Relaxed crystal structures

Tl12Si5O16 (I-43m), relaxed in r2SCAN:
{"group": "I-43m", "cell": {"a": 10.731}, "sites": [["Tl", "24g", 0.1179, 0.1179, 0.3882], ["Si", "2a", 0, 0, 0], ["Si", "8c", 0.3238, 0.3238, 0.3238], ["O", "8c", 0.413, 0.413, 0.413], ["O", "24g", 0.1475, 0.1475, 0.677]]}

Li4Pb12SiO16 (I-43m), relaxed in r2SCAN:
{"group": "I-43m", "cell": {"a": 10.28}, "sites": [["Li", "8c", 0.1841, 0.1841, 0.1841], ["Pb", "24g", 0.1146, 0.1146, 0.6353], ["Si", "2a", 0, 0, 0], ["O", "8c", 0.4061, 0.4061, 0.4061], ["O", "24g", 0.1705, 0.1705, 0.3788]]}

NaBi12O20 (I23), relaxed in r2SCAN:
{"group": "I23", "cell": {"a": 10.149}, "sites": [["Bi", "24f", 0.0019, 0.1715, 0.6841], ["Na", "2a", 0, 0, 0], ["O", "8c", 0.1394, 0.1394, 0.1394], ["O", "8c", 0.3302, 0.3302, 0.3302], ["O", "24f", 0.0055, 0.368, 0.2641]]}

Bi12CdO20 (I23), relaxed in r2SCAN:
{"group": "I23", "cell": {"a": 10.16}, "sites": [["Bi", "24f", 0.0057, 0.1733, 0.6836], ["Cd", "2a", 0, 0, 0], ["O", "8c", 0.1264, 0.1264, 0.1264], ["O", "8c", 0.3207, 0.3207, 0.3207], ["O", "24f", 0.0103, 0.3671, 0.2571]]}

Tl12Ti5O16 (I-43m), relaxed in r2SCAN:
{"group": "I-43m", "cell": {"a": 11.113}, "sites": [["Tl", "24g", 0.1134, 0.1134, 0.3888], ["Ti", "2a", 0, 0, 0], ["Ti", "8c", 0.3084, 0.3084, 0.3084], ["O", "8c", 0.4058, 0.4058, 0.4058], ["O", "24g", 0.1683, 0.1683, 0.6489]]}
